Relaxed structures: Pnma Ca2Ge(100) on Fm-3m KBr(100)

1 cell of Ca2Ge(100) on 2 of KBr(100), with [010] along [011]; the film is strained by +2.9% and −4.0% in the plane and +0.5% along its normal. The learned potential PET-MAD placed the film on the substrate, for up to three pairs of terminations. DFT then relaxed up to 6 Å on each side of the interface, with the rest of the substrate held and the rest of the film rigid, and the same atoms of each slab alone.

The interface (12 Br, 24 Ca, 12 Ge and 12 K atoms), relaxed in r2SCAN+rVV10:
60
Lattice="4.6282 0 0 0 9.2563 0 0 0 56" pbc="T T F"
K 2.315 2.314 7.589
Br 0 4.626 7.572
K 2.315 6.942 7.589
Br 0 9.254 7.572
K 0.012 0.008 10.842
K 0.012 4.636 10.842
Br 2.309 2.313 10.853
Br 2.309 6.941 10.853
Br 0 0 14.123
K 2.314 2.314 14.123
Br 0 4.628 14.123
K 2.314 6.942 14.123
K 0 0 17.396
Br 2.314 2.314 17.396
K 0 4.628 17.396
Br 2.314 6.942 17.396
Br 0.004 4.646 20.642
K 2.319 7.014 20.596
Br 0.004 0.029 20.75
K 2.318 2.29 20.673
K 0.003 4.644 23.818
Br 2.317 6.993 23.8
Br 2.317 2.38 23.996
K 0.003 0.084 24.754
Ca 2.319 6.444 26.581
Ca 2.319 2.806 26.899
Ge 0.005 4.723 27.684
Ge 2.32 0.032 27.969
Ca 0.006 7.697 28.734
Ca 0.005 1.994 29.538
Ca 2.319 5.218 29.988
Ca 2.32 8.922 31.012
Ge 0.007 7.168 31.743
Ge 2.32 2.572 31.762
Ca 0.005 4.266 32.468
Ca 0.006 0.645 33.498
Ca 2.323 6.57 33.805
Ca 2.321 2.947 34.835
Ge 0.005 4.636 35.536
Ge 2.321 0.011 35.593
Ca 0.009 7.572 36.295
Ca 0.007 1.938 37.327
Ca 2.318 5.267 37.631
Ca 2.321 8.89 38.662
Ge 2.32 2.572 39.417
Ge 0.007 7.202 39.371
Ca 0.005 4.266 40.124
Ca 0.006 0.645 41.154
Ca 2.323 6.57 41.46
Ca 2.321 2.947 42.49
Ge 2.321 0.011 43.248
Ge 0.005 4.636 43.191
Ca 0.009 7.55 43.908
Ca 0.009 1.938 44.992
Ca 2.322 5.243 45.362
Ca 2.323 8.723 46.235
Ge 0.009 7.117 46.915
Ge 2.316 2.432 47.338
Ca 4.627 4.382 48.006
Ca 0.003 0.682 48.464

The strained slab of Pnma Ca2Ge(100) alone (24 Ca and 12 Ge atoms), relaxed in r2SCAN+rVV10:
36
Lattice="4.6282 0 0 0 9.2563 0 0 0 35.84" pbc="T T F"
Ca 2.322 6.51 6.93
Ca 2.323 2.811 7.348
Ge 0.009 4.776 8.08
Ge 2.322 0.092 8.495
Ca 0.008 7.747 9.132
Ca 0.01 1.986 9.992
Ca 2.323 5.266 10.406
Ca 2.323 8.93 11.47
Ge 2.324 2.59 12.192
Ge 0.01 7.173 12.17
Ca 0.009 4.284 12.898
Ca 0.01 0.663 13.928
Ca 2.327 6.588 14.235
Ca 2.325 2.966 15.265
Ge 2.325 0.029 16.023
Ge 0.009 4.654 15.966
Ca 0.013 7.59 16.725
Ca 0.011 1.956 17.757
Ca 2.322 5.285 18.061
Ca 2.325 8.908 19.092
Ge 2.324 2.59 19.847
Ge 0.011 7.22 19.802
Ca 0.009 4.284 20.554
Ca 0.01 0.663 21.584
Ca 2.327 6.588 21.89
Ca 2.325 2.966 22.92
Ge 0.009 4.654 23.621
Ge 2.325 0.029 23.678
Ca 0.013 7.568 24.338
Ca 0.013 1.956 25.422
Ca 2.326 5.261 25.792
Ca 2.327 8.742 26.665
Ge 0.013 7.135 27.345
Ge 2.32 2.45 27.768
Ca 0.003 4.4 28.436
Ca 0.007 0.7 28.894
